Relaxed structures from a DFT study of interstitial H near the interface of SiO2 on Si(110)

They can include metastable forms and reference structures, such as a clean host or a free molecule. Learned potentials proposed many of the starting structures, and made any amorphous part.

A periodic cell (H7O73Si152, charge -1), relaxed in r2SCAN:
232
Lattice="10.8886 0 0 0 11.5491 0 -0.1241 0.8352 31.0585" pbc="T T T"
H 9.56 5.236 0.095
Si 8.283 5.983 0.456
Si 1.531 0.326 0.638
Si 7.939 2.172 0.638
Si 1.497 4.107 0.582
Si 2.836 6.053 0.71
Si 1.409 7.903 0.711
Si 2.733 9.859 0.739
Si 6.662 0.209 0.826
Si 2.914 2.228 0.804
Si 6.82 7.884 0.786
Si 8.057 9.885 0.787
Si 6.789 4.202 0.851
Si 9.521 2.218 2.442
Si 0.017 0.303 2.499
Si 0.003 4.163 2.48
Si 9.449 6.058 2.586
Si 10.854 7.946 2.597
Si 9.536 9.913 2.614
Si 4.106 6.06 2.694
Si 5.475 7.976 2.713
Si 4.055 9.864 2.694
Si 5.374 0.257 2.757
Si 4.112 2.239 2.795
Si 5.468 4.16 2.761
Si 1.331 0.29 4.493
Si 8.196 2.216 4.454
Si 1.31 4.138 4.476
Si 1.322 7.984 4.534
Si 6.834 0.287 4.58
Si 2.671 2.225 4.614
Si 6.854 4.15 4.62
Si 2.676 6.06 4.551
Si 8.207 6.074 4.581
Si 6.835 7.986 4.611
Si 2.678 9.902 4.577
Si 8.19 9.913 4.559
Si -0.007 0.29 6.444
Si 9.522 2.212 6.416
Si -0.016 4.144 6.435
Si 5.441 0.294 6.484
Si 4.071 2.216 6.503
Si 5.442 4.137 6.497
Si 4.07 6.061 6.46
Si 9.52 6.068 6.508
Si -0.01 7.986 6.482
Si 5.431 7.993 6.495
Si 4.069 9.92 6.484
Si 9.527 9.914 6.487
Si 8.154 2.217 8.349
Si 1.353 0.293 8.38
Si 6.791 0.293 8.405
Si 2.712 2.217 8.415
Si 1.35 4.141 8.364
Si 6.791 4.141 8.417
Si 2.717 6.065 8.387
Si 8.148 6.07 8.412
Si 1.36 7.992 8.399
Si 6.784 7.992 8.423
Si 2.717 9.92 8.413
Si 8.15 9.915 8.399
Si -0.016 0.292 10.302
Si 5.428 0.293 10.326
Si 4.065 2.217 10.337
Si 9.512 2.218 10.275
Si -0.019 4.148 10.287
Si 5.428 4.142 10.335
Si 4.07 6.069 10.314
Si 9.511 6.074 10.319
Si -0.006 7.993 10.325
Si 4.068 9.918 10.347
Si 9.517 9.913 10.314
Si 5.43 7.996 10.351
Si 2.686 2.218 12.242
Si 8.146 2.216 12.196
Si 6.791 4.147 12.249
Si 1.337 4.153 12.214
Si 2.706 6.074 12.23
Si 8.151 6.076 12.235
Si 8.164 9.917 12.239
Si 1.334 11.836 12.238
Si 6.795 11.832 12.236
Si 1.343 7.998 12.265
Si 6.79 8.005 12.28
Si 2.705 9.922 12.275
Si 4.071 2.204 14.137
Si 9.523 2.215 14.094
Si -0.024 4.146 14.133
Si 4.084 6.09 14.137
Si 9.502 6.082 14.149
Si 5.422 11.844 14.149
Si 5.413 4.134 14.161
Si -0.017 7.998 14.2
Si 5.418 8.017 14.211
Si 4.04 9.927 14.227
Si 9.501 9.913 14.176
Si -0.021 11.838 14.166
Si 8.211 2.223 16.021
Si 1.455 4.127 15.966
Si 2.711 6.087 16.029
Si 8.071 6.075 16.011
Si 2.769 2.187 16.077
Si 6.782 4.117 16.069
Si 8.079 9.929 16.059
Si 1.32 11.872 16.11
Si 6.785 11.879 16.059
Si 1.3 7.992 16.166
Si 6.704 8.014 16.193
Si 2.668 9.925 16.179
Si 9.496 5.959 17.83
Si 9.63 2.347 17.92
Si 0.17 4.213 17.865
Si 4.115 2.209 18.022
Si 5.449 4.139 18.023
Si 4.02 6.013 17.965
Si 10.678 7.984 18.015
Si 9.412 9.983 17.965
Si -0.052 11.841 18.043
Si 5.458 11.829 18
Si 5.269 7.972 18.143
Si 3.986 10.01 18.16
O 8.559 2.772 19.105
H 3.216 2.208 19.215
O 8.594 5.529 19.154
O 0.994 4.357 19.305
O 3.076 5.985 19.314
O 6.433 11.748 19.326
O 6.359 4.166 19.41
O 8.527 10.11 19.358
O 0.854 11.633 19.406
O 6.067 7.702 19.577
O 3.133 10.323 19.552
Si 7.948 4.148 19.712
Si 1.894 5.361 20.213
Si 0.276 7.952 20.299
Si 7.424 10.876 20.255
Si 1.766 10.69 20.361
O 1.017 6.587 20.796
O 1.068 9.29 20.76
H 9.839 7.992 20.944
Si 6.085 8.216 21.103
O 6.628 9.74 21.088
O 8.307 4.084 21.261
O 8.087 11.912 21.301
O 2.506 4.548 21.453
O 1.949 11.49 21.741
O 4.612 8.24 21.79
O 6.984 7.226 22.034
O 3.091 2.132 22.345
O 4.959 4.002 22.347
Si 3.363 3.716 22.513
Si 8.746 4.611 22.704
O 9.202 6.175 22.705
Si 7.701 0.852 22.797
O 6.6 2.027 22.799
Si 2.087 1.014 22.941
O 9.986 3.75 23.249
Si 8.123 7.289 23.2
O 0.712 1.717 23.429
Si 6.091 3.442 23.379
Si 4.44 8.358 23.402
O 8.425 8.885 23.392
O 9.035 1.306 23.557
O 7.384 4.397 23.575
O 7.024 11.173 23.565
O 3.22 9.326 23.784
Si 10.214 2.317 23.977
O 2.938 4.074 24.041
O 4.083 6.885 23.995
O 5.835 8.92 24.019
Si 7.243 9.713 24.179
O 2.707 11.823 24.241
O 0.801 10.136 24.612
O 7.847 6.835 24.737
H 0.361 9.294 24.75
O 5.352 3.325 24.824
Si 2.4 10.32 24.771
Si 3.893 3.825 25.34
Si 3.557 6.721 25.528
O 10.117 2.556 25.58
O 1.948 6.956 25.613
O 7.622 9.918 25.734
Si 8.765 6.496 26.031
O 10.24 7.21 25.955
O 9.083 4.911 26.114
O 3.969 5.26 26.093
O 3.27 2.685 26.279
O 4.297 7.885 26.348
O 2.872 10.098 26.306
H 6.696 12.242 26.258
Si 0.775 7.054 26.728
Si 9.462 3.469 26.753
Si 6.798 10.877 26.774
O 5.338 10.253 26.959
Si 4.057 9.307 27.083
O 7.919 7.066 27.264
O 8.119 2.845 27.417
O 1.394 1.317 27.581
Si 2.668 2.296 27.72
O 0.849 5.78 27.685
O 1.045 8.324 27.675
O 10.487 3.595 28
O 7.516 10.877 28.217
O 9.893 12.043 28.366
O 2.196 3.661 28.454
O 9.729 9.445 28.472
O 3.771 1.522 28.615
Si 0.807 4.472 28.614
O 3.829 8.94 28.641
O 7.444 5.016 28.726
Si 7.251 6.614 28.663
O 5.676 7.015 28.703
Si 7.458 3.415 28.793
Si 0.571 12.136 28.765
O 5.923 2.928 28.872
Si 0.393 9.195 28.86
O 1.149 10.629 28.927
Si 8.963 10.81 28.89
Si 4.694 7.942 29.605
Si 4.812 2.113 29.707
O 8.014 7.33 29.87
O 8.308 2.928 30.094
O 0.722 1.348 30.188
O 0.602 4.845 30.165
O 0.493 8.522 30.32
O 3.649 6.997 30.404
O 5.537 0.939 30.546
O 8.878 10.883 30.492
O 5.565 8.836 30.621
H 3.544 10.667 30.647
O 3.981 3.073 30.706
H 5.664 5.066 30.807

A periodic cell (H7O73Si152, charge +1), relaxed in HSE06:
232
Lattice="10.8886 0 0 0 11.5491 0 -0.1241 0.8352 31.0585" pbc="T T T"
Si 1.533 4.077 0.528
Si 1.51 0.318 0.622
Si 7.967 2.089 0.648
Si 8.143 5.788 0.655
Si 2.857 6.037 0.684
Si 1.443 7.897 0.666
Si 2.719 9.87 0.726
Si 2.923 2.194 0.778
Si 8.119 9.966 0.804
Si 6.61 0.195 0.857
Si 6.66 4.013 0.855
Si 6.5 8.304 0.909
H 7.119 6.859 1.21
Si 0.032 0.289 2.508
Si 9.516 2.182 2.465
Si 0.077 4.073 2.453
Si 9.605 6.008 2.504
Si 0.022 7.962 2.553
Si 9.558 9.9 2.638
Si 4.054 6.037 2.698
Si 3.922 9.943 2.745
Si 5.338 0.261 2.79
Si 4.049 2.221 2.805
Si 5.409 4.128 2.803
Si 5.273 8.048 2.842
Si 1.277 0.293 4.537
Si 8.189 2.189 4.468
Si 1.303 4.114 4.501
Si 8.183 6.036 4.455
Si 1.299 7.959 4.548
Si 6.817 0.271 4.592
Si 2.647 2.199 4.642
Si 6.842 4.113 4.612
Si 2.658 6.038 4.572
Si 6.827 7.977 4.585
Si 2.602 9.913 4.635
Si 8.18 9.903 4.561
Si 9.492 2.2 6.438
Si 10.845 4.127 6.434
Si 9.492 6.053 6.429
Si 5.428 0.272 6.494
Si 10.842 0.282 6.475
Si 4.066 2.198 6.509
Si 5.434 4.121 6.499
Si 4.063 6.041 6.468
Si 5.428 7.967 6.49
Si 10.851 7.967 6.48
Si 4.059 9.896 6.489
Si 9.505 9.896 6.496
Si 1.345 0.272 8.383
Si 6.776 0.271 8.413
Si 2.699 2.201 8.413
Si 8.129 2.2 8.365
Si 1.337 4.125 8.357
Si 6.775 4.124 8.419
Si 2.704 6.046 8.389
Si 8.128 6.05 8.359
Si 1.346 7.969 8.392
Si 6.77 7.973 8.421
Si 2.706 9.895 8.416
Si 8.131 9.895 8.404
Si 4.054 2.198 10.331
Si 9.505 2.196 10.276
Si -0.029 4.127 10.278
Si 5.412 4.125 10.332
Si 4.058 6.05 10.316
Si 9.503 6.053 10.273
Si -0.017 7.971 10.316
Si 5.416 7.974 10.349
Si 4.057 9.896 10.346
Si 9.511 9.892 10.309
Si -0.024 11.819 10.303
Si 5.413 11.821 10.328
Si 2.675 2.197 12.232
Si 8.14 2.194 12.196
Si 1.33 4.132 12.203
Si 6.788 4.126 12.235
Si 2.695 6.053 12.228
Si 8.144 6.054 12.197
Si 8.157 9.895 12.231
Si 1.33 11.813 12.234
Si 6.79 11.81 12.231
Si 1.335 7.976 12.254
Si 6.787 7.983 12.271
Si 2.696 9.898 12.271
Si 4.071 2.181 14.117
Si 9.522 2.191 14.092
Si -0.028 4.123 14.121
Si 5.408 4.112 14.143
Si 4.084 6.069 14.127
Si 9.501 6.06 14.11
Si 5.418 11.82 14.141
Si -0.022 7.975 14.184
Si 5.417 7.994 14.203
Si 4.039 9.902 14.217
Si 9.499 9.889 14.164
Si -0.025 11.814 14.158
Si 1.464 4.105 15.943
Si 8.208 2.199 16.018
Si 6.788 4.093 16.039
Si 2.716 6.066 16.02
Si 8.07 6.053 15.969
Si 8.075 9.905 16.042
Si 6.784 11.853 16.048
Si 2.772 2.162 16.055
Si 1.299 7.966 16.148
Si 1.327 11.847 16.093
Si 6.704 7.987 16.185
Si 2.667 9.896 16.164
Si 0.175 4.195 17.841
Si 9.501 5.938 17.785
Si 9.638 2.332 17.914
Si 9.418 9.966 17.942
Si 4.125 2.179 17.994
Si 5.461 4.104 17.992
Si 4.034 5.976 17.957
Si 10.674 7.963 17.99
Si -0.048 11.824 18.025
Si 5.455 11.791 17.99
Si 3.984 9.974 18.15
Si 5.277 7.936 18.153
O 8.604 2.764 19.125
O 8.586 5.513 19.094
H 3.219 2.193 19.179
O 0.995 4.341 19.276
O 3.102 5.919 19.306
O 8.538 10.1 19.334
O 6.422 11.694 19.318
O 6.377 4.123 19.368
O 0.857 11.615 19.384
O 3.12 10.292 19.529
O 6.078 7.671 19.587
Si 7.96 4.142 19.688
Si 1.901 5.326 20.194
Si 7.433 10.844 20.24
Si 0.282 7.922 20.274
Si 1.758 10.666 20.339
O 1.052 9.272 20.733
O 1.044 6.57 20.762
H 9.851 7.935 20.93
Si 6.109 8.185 21.112
O 6.676 9.696 21.09
O 8.296 4.146 21.243
O 8.084 11.887 21.287
O 2.482 4.508 21.447
O 1.936 11.459 21.726
O 4.628 8.235 21.781
O 6.969 7.208 22.099
O 4.936 3.967 22.341
O 3.074 2.098 22.356
Si 3.342 3.682 22.505
Si 8.719 4.604 22.708
Si 7.697 0.831 22.775
O 6.608 2.013 22.773
O 9.175 6.163 22.809
Si 2.065 0.977 22.927
O 9.949 3.718 23.234
Si 8.087 7.268 23.285
O 0.694 1.686 23.415
Si 6.075 3.412 23.359
Si 4.443 8.347 23.383
O 8.409 8.859 23.454
O 9.022 1.272 23.558
O 7.353 4.383 23.57
O 7.012 11.165 23.557
O 3.201 9.286 23.757
Si 10.199 2.289 23.951
O 2.933 4.049 24.04
O 4.107 6.876 23.991
O 5.812 8.928 24.036
Si 7.221 9.717 24.185
O 2.671 11.782 24.239
H 0.411 9.193 24.444
O 0.792 10.046 24.648
Si 2.387 10.271 24.746
O 5.342 3.27 24.809
O 7.829 6.85 24.856
Si 3.899 3.8 25.32
Si 3.604 6.695 25.518
O 10.116 2.537 25.563
O 2.001 6.947 25.637
O 7.584 9.937 25.745
O 10.287 7.146 25.949
O 9.057 4.881 26.143
O 4.008 5.232 26.075
Si 8.808 6.474 26.087
H 6.638 0.714 26.276
O 3.266 2.695 26.302
O 2.888 10.038 26.279
O 4.361 7.836 26.367
Si 9.475 3.439 26.735
Si 0.815 7.034 26.723
Si 6.766 10.895 26.772
O 5.324 10.252 27.015
Si 4.074 9.268 27.055
O 8.15 2.803 27.437
O 8.135 7.021 27.459
O 1.407 1.299 27.603
Si 2.673 2.288 27.728
O 0.902 5.77 27.701
O 1.031 8.303 27.688
O 10.501 3.588 27.983
O 7.506 10.893 28.212
O 9.895 12.024 28.361
O 2.193 3.626 28.513
O 9.704 9.423 28.505
O 3.78 1.508 28.621
Si 0.812 4.459 28.605
O 3.852 8.866 28.621
Si 7.5 3.34 28.812
O 7.468 4.944 28.825
Si 7.41 6.539 28.8
Si 0.568 12.116 28.764
O 5.97 2.861 28.911
O 5.887 7.077 28.861
Si 0.378 9.178 28.852
O 1.132 10.608 28.947
Si 8.951 10.807 28.864
Si 4.745 7.952 29.603
Si 4.829 2.06 29.707
O 8.345 2.859 30.125
O 8.223 7.05 30.148
O 0.682 1.322 30.195
O 0.56 4.848 30.161
O 0.482 8.504 30.319
O 3.774 6.987 30.456
O 8.843 10.871 30.477
O 5.536 0.88 30.56
O 5.558 8.949 30.599
O 4.034 3.022 30.736
H 3.58 10.695 30.68
H 5.625 5.028 30.761

A periodic cell (H7O73Si152, charge +1), relaxed in HSE06:
232
Lattice="10.8886 0 0 0 11.5491 0 -0.1241 0.8352 31.0585" pbc="T T T"
Si 1.532 4.077 0.528
Si 1.51 0.318 0.623
Si 7.966 2.088 0.648
Si 8.143 5.788 0.655
Si 2.856 6.037 0.684
Si 1.442 7.897 0.666
Si 2.718 9.87 0.726
Si 2.922 2.194 0.778
Si 8.119 9.966 0.804
Si 6.61 0.195 0.857
Si 6.659 4.013 0.855
Si 6.499 8.304 0.909
H 7.118 6.859 1.211
Si 0.031 0.289 2.508
Si 9.515 2.182 2.465
Si 0.076 4.072 2.453
Si 9.605 6.008 2.504
Si 0.022 7.962 2.553
Si 9.558 9.9 2.638
Si 4.054 6.037 2.698
Si 3.922 9.943 2.745
Si 5.337 0.261 2.79
Si 4.049 2.221 2.805
Si 5.408 4.128 2.803
Si 5.272 8.048 2.842
Si 1.277 0.293 4.538
Si 8.188 2.189 4.468
Si 1.302 4.114 4.501
Si 8.183 6.036 4.455
Si 1.299 7.959 4.548
Si 6.817 0.27 4.592
Si 2.646 2.199 4.642
Si 6.842 4.113 4.612
Si 2.657 6.038 4.572
Si 6.827 7.977 4.585
Si 2.601 9.912 4.636
Si 8.18 9.902 4.561
Si 9.492 2.2 6.438
Si 10.844 4.127 6.434
Si 9.492 6.052 6.429
Si 5.427 0.272 6.494
Si 10.841 0.282 6.476
Si 4.065 2.198 6.509
Si 5.433 4.121 6.499
Si 4.063 6.04 6.468
Si 5.428 7.967 6.49
Si 10.851 7.966 6.48
Si 4.058 9.896 6.489
Si 9.505 9.896 6.496
Si 1.345 0.272 8.384
Si 6.776 0.271 8.413
Si 2.698 2.201 8.413
Si 8.128 2.2 8.365
Si 1.336 4.125 8.357
Si 6.774 4.124 8.419
Si 2.704 6.045 8.389
Si 8.128 6.05 8.36
Si 1.346 7.969 8.392
Si 6.77 7.972 8.421
Si 2.705 9.895 8.416
Si 8.131 9.894 8.404
Si 4.054 2.198 10.331
Si 9.505 2.196 10.276
Si -0.03 4.127 10.278
Si 5.412 4.124 10.332
Si 4.057 6.05 10.316
Si 9.503 6.053 10.273
Si -0.017 7.971 10.316
Si 5.416 7.974 10.349
Si 4.056 9.896 10.346
Si 9.51 9.892 10.309
Si -0.024 11.819 10.303
Si 5.412 11.821 10.328
Si 2.675 2.197 12.232
Si 8.139 2.194 12.196
Si 1.329 4.132 12.203
Si 6.788 4.125 12.235
Si 2.694 6.053 12.228
Si 8.144 6.054 12.197
Si 8.156 9.894 12.231
Si 1.329 11.813 12.234
Si 6.789 11.81 12.231
Si 1.335 7.976 12.254
Si 6.786 7.982 12.271
Si 2.696 9.898 12.271
Si 4.07 2.181 14.117
Si 9.521 2.191 14.092
Si -0.029 4.123 14.121
Si 5.408 4.112 14.143
Si 4.083 6.069 14.127
Si 9.501 6.06 14.11
Si 5.417 11.82 14.141
Si -0.022 7.975 14.184
Si 5.417 7.994 14.203
Si 4.038 9.902 14.217
Si 9.498 9.889 14.164
Si -0.026 11.814 14.159
Si 1.464 4.105 15.943
Si 8.208 2.199 16.018
Si 6.788 4.093 16.039
Si 2.715 6.066 16.02
Si 8.07 6.053 15.969
Si 8.075 9.905 16.042
Si 6.783 11.853 16.048
Si 2.772 2.162 16.055
Si 1.299 7.966 16.148
Si 1.326 11.847 16.093
Si 6.703 7.987 16.185
Si 2.666 9.896 16.164
Si 0.174 4.195 17.841
Si 9.501 5.938 17.785
Si 9.637 2.332 17.914
Si 9.417 9.966 17.942
Si 4.125 2.179 17.994
Si 5.461 4.104 17.992
Si 4.034 5.976 17.957
Si 10.673 7.963 17.99
Si -0.048 11.824 18.025
Si 5.454 11.791 17.99
Si 5.277 7.936 18.153
Si 3.984 9.974 18.15
O 8.604 2.764 19.125
O 8.585 5.513 19.094
H 3.219 2.192 19.179
O 0.994 4.34 19.276
O 3.102 5.918 19.306
O 8.537 10.1 19.334
O 6.421 11.694 19.318
O 6.377 4.123 19.368
O 0.857 11.615 19.384
O 3.12 10.292 19.529
O 6.077 7.671 19.587
Si 7.96 4.141 19.688
Si 1.9 5.326 20.194
Si 7.432 10.844 20.24
Si 0.281 7.922 20.274
Si 1.758 10.666 20.339
O 1.051 9.271 20.733
O 1.044 6.569 20.762
H 9.85 7.935 20.93
Si 6.108 8.185 21.112
O 6.676 9.696 21.09
O 8.295 4.146 21.243
O 8.084 11.887 21.287
O 2.482 4.508 21.447
O 1.936 11.459 21.726
O 4.628 8.235 21.781
O 6.969 7.208 22.099
O 4.935 3.967 22.342
O 3.073 2.098 22.356
Si 3.341 3.682 22.505
Si 8.719 4.604 22.708
Si 7.697 0.831 22.775
O 6.608 2.013 22.773
O 9.175 6.163 22.809
Si 2.065 0.976 22.927
O 9.948 3.717 23.234
Si 8.086 7.268 23.285
O 0.694 1.686 23.415
Si 6.075 3.412 23.36
Si 4.442 8.347 23.383
O 8.408 8.858 23.454
O 9.022 1.272 23.558
O 7.352 4.383 23.57
O 7.012 11.165 23.557
O 3.2 9.286 23.757
Si 10.198 2.289 23.951
O 2.932 4.049 24.04
O 4.107 6.876 23.991
O 5.812 8.928 24.036
Si 7.22 9.716 24.185
O 2.67 11.782 24.239
H 0.411 9.193 24.443
O 0.791 10.045 24.648
Si 2.387 10.271 24.746
O 5.342 3.27 24.809
O 7.828 6.85 24.856
Si 3.898 3.799 25.32
Si 3.603 6.695 25.518
O 10.115 2.537 25.563
O 2.001 6.947 25.637
O 7.584 9.937 25.745
O 10.286 7.146 25.949
O 9.056 4.881 26.143
O 4.007 5.232 26.075
Si 8.807 6.474 26.087
H 6.637 0.714 26.276
O 3.266 2.695 26.302
O 2.888 10.038 26.279
O 4.36 7.836 26.367
Si 9.474 3.439 26.735
Si 0.815 7.034 26.723
Si 6.766 10.894 26.773
O 5.324 10.251 27.015
Si 4.074 9.268 27.055
O 8.15 2.803 27.437
O 8.135 7.021 27.459
O 1.407 1.299 27.603
Si 2.673 2.288 27.728
O 0.902 5.77 27.701
O 1.031 8.303 27.688
O 10.5 3.588 27.983
O 7.506 10.893 28.212
O 9.895 12.023 28.361
O 2.193 3.626 28.513
O 9.704 9.423 28.505
O 3.779 1.508 28.621
Si 0.812 4.459 28.605
O 3.851 8.866 28.621
Si 7.5 3.339 28.812
O 7.468 4.944 28.825
Si 7.409 6.539 28.8
Si 0.568 12.116 28.764
O 5.969 2.861 28.911
O 5.886 7.077 28.861
Si 0.377 9.178 28.852
O 1.132 10.608 28.947
Si 8.95 10.806 28.864
Si 4.745 7.951 29.603
Si 4.828 2.06 29.707
O 8.344 2.858 30.125
O 8.222 7.05 30.148
O 0.682 1.322 30.195
O 0.559 4.847 30.161
O 0.482 8.504 30.319
O 3.773 6.987 30.456
O 8.843 10.87 30.477
O 5.535 0.879 30.56
O 5.558 8.948 30.599
O 4.033 3.021 30.736
H 3.58 10.694 30.68
H 5.625 5.028 30.761

A periodic cell (H7O73Si152, net moment 1 μB), relaxed in HSE06:
232
Lattice="10.8886 0 0 0 11.5491 0 -0.1241 0.8352 31.0585" pbc="T T T"
H 9.496 4.656 0.05
Si 8.42 5.609 0.472
Si 1.517 0.32 0.646
Si 1.519 4.093 0.567
Si 7.925 2.121 0.669
Si 2.846 6.046 0.706
Si 1.432 7.906 0.696
Si 2.732 9.866 0.741
Si 6.629 0.171 0.839
Si 2.914 2.205 0.81
Si 6.723 7.98 0.849
Si 8.087 9.888 0.793
Si 6.682 4.103 0.882
Si 0.012 0.312 2.508
Si 9.504 2.218 2.463
Si 0.019 4.144 2.467
Si 9.514 6.087 2.534
Si 0.002 7.983 2.579
Si 9.54 9.921 2.628
Si 4.068 6.04 2.712
Si 4.009 9.872 2.715
Si 5.356 0.238 2.774
Si 4.081 2.21 2.812
Si 5.415 4.136 2.807
Si 5.401 7.972 2.768
Si 1.304 0.285 4.511
Si 8.187 2.205 4.469
Si 1.294 4.125 4.486
Si 8.182 6.066 4.505
Si 6.823 0.278 4.587
Si 2.649 2.208 4.628
Si 6.844 4.135 4.622
Si 2.654 6.047 4.57
Si 1.306 7.973 4.551
Si 6.822 7.985 4.611
Si 2.647 9.899 4.597
Si 8.182 9.908 4.563
Si 9.505 2.204 6.428
Si 10.854 4.134 6.434
Si 5.428 0.286 6.486
Si 10.861 0.283 6.457
Si 4.062 2.211 6.504
Si 5.432 4.133 6.501
Si 4.06 6.054 6.466
Si 9.504 6.06 6.452
Si 5.419 7.985 6.498
Si 10.858 7.979 6.484
Si 4.057 9.912 6.486
Si 9.511 9.907 6.493
Si 1.345 0.286 8.38
Si 6.778 0.285 8.406
Si 2.702 2.212 8.411
Si 8.138 2.21 8.356
Si 1.339 4.136 8.358
Si 6.779 4.135 8.416
Si 2.705 6.058 8.388
Si 8.133 6.063 8.371
Si 1.349 7.984 8.395
Si 6.772 7.985 8.421
Si 2.706 9.911 8.413
Si 8.134 9.908 8.4
Si -0.025 0.285 10.298
Si 5.416 0.287 10.323
Si 4.056 2.212 10.329
Si 9.505 2.211 10.273
Si -0.029 4.141 10.277
Si 5.416 4.137 10.33
Si 4.061 6.063 10.312
Si 9.503 6.068 10.283
Si -0.017 7.987 10.316
Si 5.42 7.989 10.348
Si 4.059 9.911 10.342
Si 9.509 9.907 10.308
Si 2.676 2.212 12.229
Si 8.139 2.21 12.191
Si 1.33 4.148 12.201
Si 6.787 4.142 12.236
Si 2.696 6.069 12.224
Si 8.144 6.07 12.203
Si 8.157 9.911 12.23
Si 1.329 11.829 12.229
Si 6.789 11.826 12.228
Si 1.336 7.992 12.252
Si 6.785 7.999 12.272
Si 2.697 9.915 12.267
Si 4.068 2.199 14.115
Si 9.52 2.208 14.086
Si -0.029 4.141 14.118
Si 5.406 4.13 14.142
Si 4.082 6.087 14.125
Si 9.5 6.078 14.115
Si 5.416 11.838 14.137
Si -0.021 7.993 14.184
Si 5.415 8.012 14.203
Si 4.036 9.92 14.215
Si 9.497 9.906 14.163
Si -0.026 11.831 14.154
Si 1.461 4.123 15.941
Si 8.207 2.217 16.011
Si 6.785 4.112 16.039
Si 2.712 6.085 16.017
Si 8.066 6.073 15.972
Si 8.073 9.924 16.042
Si 6.781 11.872 16.044
Si 2.77 2.181 16.054
Si 1.296 7.986 16.148
Si 1.323 11.867 16.09
Si 6.699 8.008 16.186
Si 2.664 9.917 16.163
Si 0.171 4.214 17.837
Si 9.496 5.957 17.786
Si 9.634 2.35 17.904
Si 9.412 9.987 17.943
Si 4.123 2.201 17.992
Si 5.459 4.126 17.991
Si 4.029 5.997 17.952
Si 10.669 7.983 17.989
Si -0.051 11.844 18.02
Si 5.454 11.815 17.986
Si 3.978 10.001 18.15
Si 5.268 7.961 18.15
O 8.594 2.78 19.111
O 8.587 5.529 19.1
H 3.221 2.211 19.18
O 0.988 4.36 19.274
O 3.095 5.941 19.3
O 8.534 10.124 19.337
O 6.421 11.721 19.314
O 6.374 4.145 19.369
O 0.852 11.638 19.381
O 3.12 10.327 19.532
O 6.059 7.694 19.588
Si 7.958 4.155 19.685
Si 1.895 5.348 20.189
Si 7.427 10.869 20.241
Si 0.278 7.945 20.272
Si 1.753 10.692 20.339
O 1.054 9.292 20.723
O 1.038 6.591 20.758
H 9.848 7.964 20.93
Si 6.096 8.21 21.113
O 6.66 9.723 21.082
O 8.303 4.142 21.237
O 8.076 11.911 21.29
O 2.478 4.531 21.44
O 1.917 11.484 21.727
O 4.622 8.257 21.794
O 6.97 7.231 22.08
O 3.053 2.12 22.345
O 4.928 3.979 22.328
Si 3.333 3.701 22.499
Si 8.718 4.621 22.699
Si 7.688 0.849 22.781
O 6.597 2.029 22.779
O 9.176 6.181 22.772
Si 2.05 1 22.932
O 9.943 3.739 23.242
Si 8.094 7.288 23.263
O 0.681 1.709 23.429
Si 6.068 3.435 23.355
Si 4.441 8.368 23.399
O 8.411 8.879 23.436
O 9.013 1.294 23.56
O 7.346 4.407 23.551
O 7.006 11.177 23.554
O 3.213 9.322 23.777
Si 10.185 2.313 23.969
O 2.926 4.071 24.029
O 4.091 6.898 23.999
O 5.823 8.934 24.04
Si 7.227 9.729 24.186
O 2.669 11.81 24.235
H 0.393 9.223 24.629
O 0.796 10.09 24.64
O 5.337 3.309 24.803
O 7.835 6.857 24.821
Si 2.392 10.305 24.764
Si 3.885 3.82 25.317
Si 3.573 6.718 25.526
O 10.088 2.562 25.575
O 1.968 6.966 25.626
O 7.604 9.952 25.739
O 10.263 7.193 25.968
O 3.975 5.251 26.074
Si 8.786 6.505 26.085
O 9.067 4.916 26.152
H 6.657 0.719 26.285
O 3.263 2.688 26.269
O 2.889 10.081 26.295
O 4.317 7.864 26.371
Si 0.797 7.053 26.734
Si 9.464 3.472 26.76
Si 6.784 10.898 26.781
O 5.339 10.251 26.995
Si 4.068 9.295 27.078
O 8.044 7.066 27.402
O 8.133 2.86 27.46
O 1.417 1.303 27.603
Si 2.685 2.292 27.71
O 0.883 5.78 27.692
O 1.042 8.316 27.696
O 10.51 3.598 27.99
O 7.524 10.893 28.215
O 9.908 12.036 28.375
O 2.214 3.648 28.458
O 9.723 9.438 28.499
O 3.803 1.53 28.598
Si 0.832 4.467 28.602
O 3.845 8.92 28.642
Si 7.48 3.409 28.838
O 7.476 5.014 28.833
Si 7.325 6.61 28.767
O 5.771 7.057 28.773
Si 0.583 12.126 28.775
O 5.944 2.939 28.919
Si 0.39 9.19 28.869
Si 8.965 10.815 28.884
O 1.147 10.618 28.951
Si 4.712 7.951 29.613
Si 4.822 2.101 29.71
O 8.311 2.901 30.141
O 8.053 7.253 30.077
O 0.717 1.332 30.202
O 0.629 4.842 30.156
O 0.488 8.515 30.331
O 3.697 6.995 30.429
O 5.538 0.918 30.545
O 8.861 10.881 30.489
O 5.564 8.865 30.637
O 3.986 3.037 30.725
H 3.561 10.694 30.665
H 5.608 5.05 30.806
